Relaxed structures from a DFT study of one Pt atom on free-standing monolayer 1T-PtSe2 with one Se vacancy in the upper face

They can include metastable forms and reference structures, such as a clean host or a free molecule. Learned potentials proposed many of the starting structures, and made any amorphous part.

A slab (Pt17Se31), relaxed in r2SCAN+rVV10:
48
Lattice="14.737 0 0 -7.3685 12.7626 0 0 0 17" pbc="T T F"
Se 5.594 11.766 6.346
Se 0.03 2.171 6.377
Se 3.713 2.171 6.428
Se 1.853 5.344 6.434
Se 0.003 8.538 6.441
Se 3.714 8.496 6.431
Se -5.498 11.745 6.378
Se -1.838 11.736 6.434
Se 1.822 11.773 6.432
Se 10.999 2.144 6.509
Se 7.399 2.161 6.489
Se -1.858 5.333 6.459
Se 9.207 5.343 6.506
Se 5.547 5.367 6.488
Se -3.703 8.529 6.459
Se 7.332 8.495 6.508
Pt 3.722 10.685 7.642
Pt 1.829 1.084 7.667
Pt 12.997 1.088 7.673
Pt 0.012 4.28 7.745
Pt -3.68 10.675 7.745
Pt 7.416 10.752 7.673
Pt 5.509 1.091 7.778
Pt 3.676 4.267 7.779
Pt 7.362 4.278 7.814
Pt 11.065 4.258 7.822
Pt -1.846 7.471 7.772
Pt 1.85 7.474 7.761
Pt 9.196 7.495 7.822
Pt 0.005 10.669 7.761
Pt 9.204 1.084 7.851
Pt 5.517 7.47 7.85
Se 1.898 9.632 9.044
Se 3.619 0.034 9.063
Se 7.34 0.012 9.125
Se -1.777 3.155 9.08
Se 1.814 3.159 9.063
Se 5.51 3.209 9.125
Se -3.678 6.413 9.117
Se 0.006 6.41 9.088
Se 3.656 6.393 9.125
Se -1.839 9.604 9.088
Se -5.549 9.687 9.08
Se 5.581 9.763 9.078
Se 3.854 12.757 9.077
Se 9.209 3.221 9.171
Se 7.37 6.406 9.171
Pt 4.533 11.154 10.654

A slab (Pt17Se31), relaxed in r2SCAN+rVV10:
48
Lattice="14.737 0 0 -7.3685 12.7626 0 0 0 17" pbc="T T F"
Pt 7.917 9.995 6.599
Se 7.364 7.883 7.261
Se -3.718 8.524 7.645
Se 3.666 8.539 7.645
Se 7.361 2.122 7.715
Se -0.031 2.17 7.695
Se 3.702 2.185 7.71
Se 11.034 2.154 7.743
Se 5.498 5.231 7.668
Se 9.225 5.221 7.689
Se -1.862 5.321 7.719
Se 1.832 5.329 7.71
Se -0.016 8.526 7.683
Se -1.854 11.727 7.679
Se 1.834 11.723 7.697
Se -5.532 11.779 7.66
Se 5.524 11.772 7.69
Pt 5.519 7.449 8.917
Pt 9.183 7.412 8.929
Pt 1.813 1.131 8.952
Pt 5.492 1.073 9.033
Pt 12.898 1.094 8.997
Pt 7.355 4.236 9.035
Pt -0.015 4.283 9.041
Pt -1.866 7.469 9.006
Pt 1.835 7.474 9.006
Pt -3.714 10.651 8.97
Pt -0.016 10.654 9.01
Pt 3.689 10.656 8.992
Pt 7.344 10.831 9.035
Pt 9.221 1.067 9.05
Pt 11.061 4.243 9.076
Pt 3.651 4.258 9.067
Se 5.595 9.606 10.226
Se 9.123 9.595 10.228
Se 3.597 0.015 10.317
Se 7.349 0.009 10.345
Se 11.106 0 10.35
Se -3.714 6.43 10.342
Se -0.013 6.422 10.348
Se 3.701 6.444 10.326
Se 7.344 6.398 10.287
Se -1.891 9.601 10.309
Se 1.838 9.595 10.329
Se -1.805 3.179 10.401
Se 1.788 3.18 10.376
Se 5.508 3.194 10.383
Se 9.197 3.193 10.393

A slab (Pt17Se31), relaxed in r2SCAN+rVV10:
48
Lattice="14.737 0 0 -7.3685 12.7626 0 0 0 17" pbc="T T F"
Pt 13.988 0.432 6.312
Se 0.008 1.995 7.925
Se -5.496 11.682 7.925
Se 5.645 11.758 7.924
Se 3.73 2.134 7.992
Se 7.383 2.137 8.028
Se 11.045 2.131 8.017
Se -1.854 5.318 7.987
Se 1.86 5.323 7.987
Se 5.548 5.305 8.026
Se 9.209 5.3 8.028
Se -3.67 8.493 8.008
Se 0.008 8.504 8.019
Se 3.688 8.49 7.987
Se 7.386 8.465 7.992
Se -1.822 11.694 8.008
Se 1.836 11.709 7.987
Pt 1.842 1.012 9.22
Pt 7.413 10.661 9.22
Pt 12.938 1.038 9.321
Pt 5.521 1.055 9.343
Pt 9.241 1.055 9.348
Pt 3.678 4.23 9.333
Pt 11.075 4.231 9.348
Pt 0.002 4.25 9.267
Pt -1.832 7.435 9.342
Pt 5.544 7.462 9.333
Pt 9.215 7.454 9.343
Pt -3.669 10.627 9.311
Pt 0.014 10.632 9.342
Pt 3.689 10.635 9.267
Pt 7.377 4.249 9.369
Pt 1.843 7.444 9.352
Se 1.793 3.109 10.587
Se -1.783 3.155 10.638
Se -5.54 9.622 10.628
Se 5.572 9.655 10.587
Se -3.734 12.749 10.629
Se 3.745 12.729 10.638
Se 7.379 0.001 10.66
Se 5.519 3.18 10.679
Se 9.231 3.179 10.688
Se -3.68 6.371 10.66
Se 0.006 6.358 10.654
Se 3.699 6.372 10.651
Se 7.374 6.393 10.679
Se -1.831 9.566 10.672
Se 1.865 9.578 10.654

A slab (Pt17Se31), relaxed in r2SCAN+rVV10:
48
Lattice="14.737 0 0 -7.3685 12.7626 0 0 0 17" pbc="T T F"
Pt 0.741 0.43 6.31
Se -0.011 1.994 7.924
Se 5.492 11.682 7.925
Se -5.649 11.76 7.924
Se 3.688 2.131 8.018
Se 7.35 2.136 8.03
Se 11.002 2.134 7.992
Se -1.864 5.323 7.989
Se 1.85 5.318 7.989
Se 5.523 5.3 8.03
Se 9.185 5.305 8.028
Se -3.693 8.49 7.989
Se -0.012 8.504 8.02
Se 3.666 8.492 8.01
Se 7.347 8.464 7.992
Se -1.841 11.709 7.989
Se 1.816 11.694 8.01
Pt 12.892 1.011 9.22
Pt 7.319 10.663 9.22
Pt 1.795 1.038 9.323
Pt 9.212 1.055 9.345
Pt 11.055 4.23 9.334
Pt -0.006 4.25 9.269
Pt 1.827 7.434 9.344
Pt 5.517 7.454 9.345
Pt 9.189 7.463 9.334
Pt -3.693 10.636 9.269
Pt -0.018 10.632 9.344
Pt 3.665 10.627 9.313
Pt 5.491 1.056 9.35
Pt 3.658 4.232 9.35
Pt 7.356 4.249 9.371
Pt -1.848 7.444 9.352
Se 12.94 3.108 10.587
Se 1.78 3.154 10.64
Se 5.536 9.623 10.629
Se 9.159 9.656 10.587
Se -3.749 12.73 10.64
Se 3.731 12.749 10.629
Se 7.354 0 10.662
Se 5.502 3.179 10.69
Se 9.214 3.179 10.681
Se -0.011 6.358 10.655
Se 3.675 6.372 10.662
Se 7.358 6.394 10.681
Se 11.033 6.373 10.652
Se -1.87 9.577 10.655
Se 1.827 9.565 10.674

A slab (Pt17Se31), relaxed in r2SCAN+rVV10:
48
Lattice="14.737 0 0 -7.3685 12.7626 0 0 0 17" pbc="T T F"
Se -0.002 2.137 7.128
Se -5.521 11.695 7.128
Se 5.517 11.695 7.128
Se 7.367 2.13 7.225
Se 3.729 2.155 7.172
Se 11.004 2.155 7.172
Se -1.852 5.318 7.197
Se 1.847 5.318 7.196
Se 5.526 5.318 7.225
Se 9.207 5.318 7.225
Se -3.691 8.504 7.197
Se -0.002 8.51 7.195
Se 3.687 8.504 7.197
Se 7.366 8.455 7.172
Se -1.842 11.707 7.197
Se 1.838 11.707 7.197
Pt 1.838 1.063 8.424
Pt 12.895 1.063 8.424
Pt 7.366 10.638 8.425
Pt 5.514 1.063 8.539
Pt 9.219 1.063 8.539
Pt -0.002 4.246 8.498
Pt 3.675 4.247 8.539
Pt 11.057 4.247 8.539
Pt 7.366 4.255 8.549
Pt -1.846 7.445 8.522
Pt 1.842 7.445 8.522
Pt 5.528 7.456 8.539
Pt 9.205 7.456 8.539
Pt -3.694 10.641 8.499
Pt -0.002 10.639 8.522
Pt 3.69 10.641 8.499
Se 3.619 0 9.82
Se 11.114 0 9.82
Pt 14.735 0.001 9.827
Se -1.812 3.138 9.82
Se 1.808 3.138 9.82
Se -0.002 6.372 9.843
Se -5.559 9.628 9.821
Se -1.853 9.578 9.843
Se 1.848 9.578 9.843
Se 5.555 9.628 9.821
Se 5.517 3.188 9.872
Se 9.216 3.188 9.872
Se -3.681 6.385 9.862
Se 3.677 6.385 9.861
Se 7.366 6.391 9.872
Se -0.002 12.758 9.862

A slab (Pt17Se31), relaxed in r2SCAN+rVV10:
48
Lattice="14.737 0 0 -7.3685 12.7626 0 0 0 17" pbc="T T F"
Se 3.971 2.25 7.019
Se 0.216 2.375 6.972
Se 7.405 8.198 7.019
Se 5.42 11.388 6.972
Se -5.837 11.878 6.961
Se 1.914 5.327 7.067
Se 3.712 8.442 7.068
Se -3.751 8.545 7.142
Se -0.033 8.528 7.112
Se -1.907 11.738 7.142
Se 5.635 5.255 7.152
Se -1.862 5.358 7.217
Se 1.797 11.696 7.217
Se 7.482 2.108 7.25
Se 9.283 5.229 7.25
Se 11.227 2.026 7.585
Pt 14.253 0.279 8.013
Pt 2.002 1.259 8.244
Pt 7.279 10.4 8.244
Pt 1.837 7.448 8.417
Pt -3.814 10.71 8.438
Pt 5.558 1.069 8.51
Pt 3.744 4.269 8.45
Pt 0.072 4.356 8.453
Pt 5.543 7.385 8.451
Pt 9.221 7.415 8.51
Pt -1.876 7.506 8.483
Pt 3.632 10.523 8.453
Pt -0.07 10.634 8.483
Pt 7.425 4.221 8.565
Pt 9.224 0.991 8.658
Pt 11.122 4.279 8.658
Pt 12.432 1.331 9.533
Se 3.59 0.082 9.719
Se 1.897 3.22 9.727
Se 5.528 9.51 9.727
Se -1.973 9.647 9.743
Se 9.092 9.613 9.719
Se 5.54 3.191 9.845
Se 3.659 6.396 9.779
Se 7.375 6.369 9.845
Se 0.008 6.475 9.801
Se 1.765 9.518 9.801
Se -3.668 6.459 9.883
Se -0.059 12.709 9.883
Se 9.247 3.17 9.978
Se -1.611 3.536 10.039
Se 3.501 12.39 10.039

A slab (Pt17Se31), relaxed in r2SCAN+rVV10:
48
Lattice="14.737 0 0 -7.3685 12.7626 0 0 0 17" pbc="T T F"
Pt 13.106 0.945 7.017
Se 0.214 2.478 6.957
Se 5.328 11.343 6.962
Se 11.015 2.147 7.087
Se 3.717 2.176 7.318
Se -1.841 5.349 7.321
Se -3.73 8.537 7.343
Se 7.342 8.456 7.318
Se -1.891 11.724 7.343
Se 1.814 11.682 7.322
Se -5.643 11.766 7.25
Se 7.387 2.105 7.376
Se 5.541 5.31 7.373
Se 9.239 5.311 7.376
Se 1.852 5.39 7.371
Se -0.028 8.524 7.391
Se 3.627 8.464 7.371
Pt 1.678 1.128 8.517
Pt 7.23 10.746 8.518
Pt 9.317 1.041 8.624
Pt 11.126 4.171 8.623
Pt 0.002 4.299 8.629
Pt 3.646 10.611 8.63
Pt -3.784 10.692 8.619
Pt 5.493 1.077 8.684
Pt 7.391 4.241 8.691
Pt 3.668 4.258 8.688
Pt -1.889 7.469 8.679
Pt 1.805 7.466 8.743
Pt 5.515 7.457 8.688
Pt 9.183 7.466 8.684
Pt -0.045 10.663 8.68
Pt 13.702 0.597 9.458
Se 3.498 0.067 9.913
Se -1.705 3.038 9.942
Se 1.782 3.171 9.949
Se 9.059 9.698 9.913
Se 3.883 12.721 9.944
Se 7.402 0.035 9.979
Se 9.289 3.145 9.963
Se 5.523 3.197 10.009
Se 11.039 6.332 9.978
Se -0.073 6.378 10.042
Se 3.675 6.386 10.03
Se 7.361 6.381 10.009
Se -1.932 9.623 9.98
Se 1.807 9.636 10.043
Se 5.513 9.634 9.95

A slab (Pt17Se31), relaxed in r2SCAN+rVV10:
48
Lattice="14.737 0 0 -7.3685 12.7626 0 0 0 17" pbc="T T F"
Pt 12.064 0.902 6.598
Se 10.509 2.434 7.261
Se -1.812 5.31 7.645
Se 1.868 11.711 7.645
Se 0.059 2.084 7.69
Se 3.711 2.12 7.743
Se 7.273 2.154 7.69
Se 1.862 5.304 7.697
Se 5.52 5.318 7.715
Se 9.145 5.377 7.669
Se -3.675 8.503 7.711
Se 0.017 8.504 7.683
Se 3.71 8.496 7.678
Se 7.405 8.456 7.711
Se -5.479 11.696 7.696
Se -1.835 11.706 7.72
Se 5.593 11.655 7.659
Pt 9.191 1.095 8.929
Pt 11.055 4.249 8.917
Pt 1.862 1.037 8.997
Pt 13.072 0.978 9.035
Pt 0.01 4.231 8.992
Pt 7.355 4.267 9.035
Pt -1.819 7.428 9.007
Pt 1.862 7.441 9.01
Pt 5.546 7.461 9.033
Pt -3.657 10.625 9.043
Pt 0.028 10.635 9.006
Pt 3.708 10.645 8.969
Pt 7.435 10.619 8.953
Pt 5.507 1.054 9.076
Pt 3.677 4.235 9.05
Pt 9.225 7.463 9.068
Se 11.112 0.056 10.228
Se 12.885 3.106 10.226
Se 1.81 3.136 10.35
Se 9.233 3.195 10.288
Se -3.643 6.326 10.327
Se 0.017 6.365 10.329
Se 3.696 6.385 10.345
Se -1.805 9.554 10.35
Se 1.887 9.591 10.309
Se 5.577 9.631 10.317
Se 0.052 12.755 10.342
Se 5.529 3.193 10.393
Se 7.375 6.387 10.383
Se -5.515 9.616 10.378
Se -3.718 12.728 10.402

A slab (Pt17Se31), relaxed in r2SCAN+rVV10:
48
Lattice="14.737 0 0 -7.3685 12.7626 0 0 0 17" pbc="T T F"
Se -5.001 12.031 6.436
Se -0.087 2.178 6.964
Se 3.848 2.243 6.992
Se -1.91 5.354 7.137
Se 1.819 5.355 7.144
Se -3.805 8.484 7.14
Se -1.811 11.715 7.086
Se 7.413 2.132 7.182
Se 10.976 2.151 7.154
Se 5.546 5.387 7.246
Se 9.141 5.359 7.224
Se -0.035 8.514 7.179
Se 5.568 11.691 7.222
Se 1.961 11.646 7.285
Se 3.679 8.498 7.361
Se 7.297 8.611 7.351
Pt 7.883 11.176 7.546
Pt 1.853 1.123 8.064
Pt -3.822 10.687 8.309
Pt 5.51 1.07 8.435
Pt 12.91 1.082 8.37
Pt -0.052 4.257 8.396
Pt 3.644 4.234 8.463
Pt 11.025 4.252 8.49
Pt -1.924 7.466 8.469
Pt -0.027 10.641 8.494
Pt 9.256 1.046 8.552
Pt 7.354 4.249 8.556
Pt 1.774 7.431 8.552
Pt 9.157 7.475 8.594
Pt 5.42 7.389 8.732
Pt 3.75 10.593 8.723
Pt 6.872 9.896 9.528
Se 3.526 0.056 9.585
Se 1.745 3.041 9.629
Se 12.908 3.156 9.742
Se -1.999 9.643 9.728
Se 7.34 0.001 9.82
Se 5.475 3.155 9.81
Se -0.098 6.359 9.804
Se 11.023 6.37 9.832
Se 11.18 0.049 9.881
Se 9.21 3.176 9.853
Se 3.521 6.245 9.92
Se 7.341 6.342 9.95
Se -5.534 9.609 9.941
Se 1.729 9.551 9.914
Se 4.902 9.209 10.564

A slab (Pt17Se31), relaxed in r2SCAN+rVV10:
48
Lattice="14.737 0 0 -7.3685 12.7626 0 0 0 17" pbc="T T F"
Se 7.254 7.922 6.893
Se 6.039 12.164 6.897
Pt 5.771 9.844 6.977
Se 9.18 5.264 7.345
Se 3.687 8.411 7.261
Se -3.697 8.53 7.328
Se 1.848 11.669 7.316
Se -5.434 11.78 7.291
Se 7.357 2.112 7.388
Se 0.036 2.218 7.375
Se 3.691 2.164 7.438
Se 11.005 2.193 7.357
Se 5.465 5.223 7.421
Se -1.862 5.326 7.41
Se -0.018 8.487 7.406
Se -1.829 11.711 7.373
Se 1.827 5.316 7.469
Pt 12.902 1.122 8.565
Pt 9.139 7.481 8.584
Pt 3.675 10.525 8.604
Pt 7.466 10.967 8.647
Pt 9.243 1.036 8.674
Pt 1.824 1.068 8.661
Pt 5.508 1.056 8.73
Pt 7.356 4.224 8.72
Pt 11.032 4.26 8.728
Pt 5.5 7.367 8.671
Pt -1.889 7.458 8.72
Pt 0.005 10.635 8.695
Pt -3.687 10.653 8.66
Pt 3.649 4.227 8.803
Pt -0.025 4.279 8.767
Pt 1.794 7.439 8.769
Se 5.644 9.676 9.909
Se 9.106 9.65 9.89
Se 3.804 12.678 9.855
Se 9.207 3.157 10.036
Se 7.363 6.393 9.981
Se 10.94 6.455 9.99
Se -1.862 9.587 10.035
Se 1.849 9.605 10.022
Se -3.749 12.749 10.019
Se 0.022 12.756 10.008
Se 1.76 3.13 10.107
Se 5.528 3.169 10.089
Se 12.876 3.155 10.055
Se -0.065 6.403 10.093
Se 3.67 6.407 10.101

A slab (Pt17Se31), relaxed in r2SCAN+rVV10:
48
Lattice="14.737 0 0 -7.3685 12.7626 0 0 0 17" pbc="T T F"
Pt 6.794 9.989 6.598
Se 7.341 7.877 7.262
Se -3.697 8.53 7.645
Se 3.687 8.517 7.645
Se 3.67 2.146 7.742
Se 7.344 2.114 7.714
Se -0.002 2.161 7.697
Se 11.004 2.177 7.712
Se 5.48 5.214 7.689
Se 9.208 5.223 7.669
Se -1.864 5.321 7.712
Se 1.83 5.312 7.719
Se -0.016 8.518 7.683
Se -1.865 11.715 7.696
Se 1.823 11.719 7.679
Se -5.555 11.764 7.689
Se 5.502 11.773 7.662
Pt 5.522 7.405 8.929
Pt 9.186 7.441 8.917
Pt 1.808 1.086 8.997
Pt 5.484 1.059 9.05
Pt 9.213 1.065 9.034
Pt 12.891 1.123 8.955
Pt 7.35 4.228 9.035
Pt -0.017 4.275 9.043
Pt -1.866 7.465 9.007
Pt 1.834 7.461 9.005
Pt -3.72 10.647 8.992
Pt -0.015 10.646 9.01
Pt 3.683 10.644 8.97
Pt 7.363 10.823 9.035
Pt 3.644 4.234 9.075
Pt 11.054 4.25 9.069
Se 5.583 9.588 10.228
Se 9.112 9.598 10.228
Se 7.355 0.001 10.345
Se 11.107 0.007 10.318
Se -0.018 6.415 10.349
Se 3.682 6.422 10.341
Se 7.362 6.39 10.288
Se 11.004 6.437 10.328
Se -1.869 9.587 10.329
Se 1.86 9.593 10.309
Se -3.77 12.754 10.349
Se -1.82 3.172 10.379
Se 1.774 3.171 10.402
Se 5.508 3.184 10.392
Se 9.197 3.186 10.384

A slab (Pt17Se31), relaxed in r2SCAN+rVV10:
48
Lattice="14.737 0 0 -7.3685 12.7626 0 0 0 17" pbc="T T F"
Se 0.269 2.221 6.654
Se 3.813 2.159 6.974
Se 1.883 5.272 6.997
Se -5.524 11.632 6.954
Se 7.452 2.129 7.139
Se -1.87 5.258 7.076
Se 5.593 5.325 7.104
Se 9.239 5.256 7.146
Se -3.66 8.462 7.06
Se 0.021 8.489 7.056
Se 7.376 8.478 7.095
Se 3.771 8.567 7.1
Se -1.804 11.677 7.055
Se 1.892 11.689 7.199
Se 11.104 2.091 7.255
Se 5.526 11.819 7.265
Pt 1.862 1.031 8.136
Pt 13.342 1.28 8.052
Pt 0.017 4.146 8.29
Pt 1.878 7.411 8.343
Pt -3.676 10.609 8.339
Pt 5.527 1.041 8.385
Pt 3.711 4.221 8.369
Pt -1.82 7.402 8.385
Pt 9.223 7.447 8.412
Pt 0.008 10.601 8.423
Pt 7.4 10.671 8.351
Pt 7.401 4.237 8.483
Pt 11.093 4.238 8.529
Pt 5.573 7.465 8.453
Pt 9.238 1.005 8.576
Pt 3.707 10.637 8.552
Se 1.843 3.058 9.59
Se 0.051 6.287 9.645
Se -3.784 12.754 9.615
Se 5.517 3.16 9.74
Se 3.699 6.355 9.703
Se -1.849 9.535 9.704
Se -5.523 9.615 9.684
Se -3.674 6.408 9.75
Se 7.401 6.386 9.784
Se 1.815 9.459 9.754
Se 5.624 9.62 9.795
Se -0.071 12.727 9.765
Se 9.238 3.17 9.857
Se -1.748 3.529 10.048
Se 3.23 12.418 10.249
Pt 12.248 1.288 10.346

A slab (Pt17Se31), relaxed in r2SCAN+rVV10:
48
Lattice="14.737 0 0 -7.3685 12.7626 0 0 0 17" pbc="T T F"
Se 5.464 11.186 6.703
Se -5.54 11.72 6.906
Se 0.195 2.372 7.006
Se 7.356 8.118 7.007
Se 3.877 2.215 7.129
Se 5.504 5.239 7.231
Se 9.183 5.254 7.237
Se 3.628 8.407 7.172
Se -3.703 8.486 7.179
Se -0.013 8.512 7.23
Se -1.837 11.719 7.178
Se 1.829 11.735 7.187
Se 7.405 2.116 7.263
Se 11.02 2.257 7.301
Se -1.886 5.336 7.339
Se 1.764 5.291 7.307
Pt 14.236 0.14 7.585
Pt 7.365 10.372 8.08
Pt 1.922 1.148 8.272
Pt 3.719 10.626 8.387
Pt -3.737 10.659 8.435
Pt 5.503 7.378 8.496
Pt 9.189 7.417 8.515
Pt -0.003 10.657 8.525
Pt 5.531 1.051 8.557
Pt 9.25 1.061 8.589
Pt 3.653 4.225 8.579
Pt 7.348 4.223 8.586
Pt -1.871 7.489 8.578
Pt 1.814 7.45 8.585
Pt -0.084 4.248 8.697
Pt 11.003 4.336 8.683
Pt 12.739 1.621 8.9
Se 3.566 0.013 9.73
Se 5.598 9.586 9.653
Se 9.097 9.634 9.665
Se -1.897 9.645 9.827
Se 3.833 12.749 9.765
Se 1.815 3.077 9.857
Se 5.497 3.168 9.905
Se 3.651 6.377 9.906
Se 7.343 6.375 9.868
Se -3.729 6.502 9.949
Se 1.874 9.634 9.852
Se 0.015 12.749 9.885
Se 9.179 3.184 9.963
Se -0.033 6.451 9.952
Se -1.925 3.584 10.297

A slab (Pt17Se31), relaxed in r2SCAN+rVV10:
48
Lattice="14.737 0 0 -7.3685 12.7626 0 0 0 17" pbc="T T F"
Se -5 11.857 6.636
Se 5.903 11.989 6.594
Se 0.107 2.158 6.936
Se 3.9 2.231 7.064
Se 10.972 2.174 7.112
Se -1.85 5.289 7.115
Se -3.664 8.483 7.06
Se -1.655 11.748 7.08
Se 7.474 2.17 7.211
Se 1.888 5.297 7.168
Se 9.185 5.345 7.187
Se 0.01 8.458 7.209
Se 7.233 8.505 7.198
Se 5.557 5.424 7.293
Se 1.975 11.599 7.396
Se 3.622 8.565 7.526
Pt 7.819 10.843 7.687
Pt 13 1.143 8.148
Pt 1.939 1.04 8.158
Pt -3.552 10.673 8.287
Pt 0.008 4.188 8.397
Pt 9.176 7.515 8.438
Pt 5.603 1.081 8.466
Pt 3.707 4.226 8.52
Pt 11.047 4.256 8.473
Pt -1.873 7.405 8.46
Pt 9.298 1.043 8.568
Pt 7.4 4.291 8.564
Pt 1.759 7.34 8.622
Pt -0.014 10.584 8.559
Pt 5.489 7.502 8.753
Pt 5.764 11.355 8.999
Pt 3.383 10.457 9.117
Se -5.564 9.807 9.477
Se 3.679 0.002 9.629
Se 1.814 3.019 9.682
Se 12.918 3.072 9.694
Se -0.111 6.246 9.835
Se 11.007 6.411 9.771
Se -1.912 9.527 9.796
Se 5.556 3.177 9.857
Se 9.251 3.198 9.856
Se 7.434 6.43 9.902
Se 0.032 12.746 9.855
Se 11.169 0.002 9.988
Se 3.619 6.281 9.962
Se 1.477 9.334 10.084
Se 5.258 9.433 10.406

A slab (Pt17Se31), relaxed in r2SCAN+rVV10:
48
Lattice="14.737 0 0 -7.3685 12.7626 0 0 0 17" pbc="T T F"
Se 5.856 11.924 6.605
Se -5.04 11.945 6.863
Se 0.112 2.207 7.091
Se 7.309 8.521 7.128
Se 10.99 2.12 7.245
Se 3.863 2.216 7.235
Se 3.686 8.29 7.233
Se -3.681 8.517 7.226
Se -1.841 5.314 7.252
Se 5.6 5.269 7.327
Se 9.207 5.327 7.315
Se 1.878 5.391 7.345
Se -1.687 11.752 7.293
Se 7.475 2.118 7.382
Se -0.004 8.535 7.42
Se 1.89 11.547 7.629
Pt 7.742 10.944 7.8
Pt 5.361 9.997 7.975
Pt 13.015 1.005 8.251
Pt 1.92 1.106 8.361
Pt -3.615 10.699 8.474
Pt 0.013 4.242 8.555
Pt 3.707 4.249 8.642
Pt 11.074 4.223 8.592
Pt -1.887 7.431 8.618
Pt 9.156 7.528 8.561
Pt 9.307 1.029 8.731
Pt 5.577 1.091 8.651
Pt 7.425 4.247 8.69
Pt 5.476 7.319 8.697
Pt 1.808 7.477 8.792
Pt -0.089 10.61 8.809
Pt 3.298 10.49 9.348
Se -5.662 9.834 9.599
Se 3.638 0.028 9.832
Se 12.949 3.028 9.804
Se 3.963 12.75 9.845
Se 1.806 3.1 9.869
Se 10.995 6.386 9.891
Se 5.546 3.204 9.998
Se 9.29 3.186 10.001
Se -0.08 6.319 9.973
Se 7.406 6.418 9.98
Se -2.009 9.529 9.997
Se 7.381 0.026 10.065
Se 3.647 6.323 10.058
Se 5.182 9.258 10.395
Se 1.409 9.387 10.395
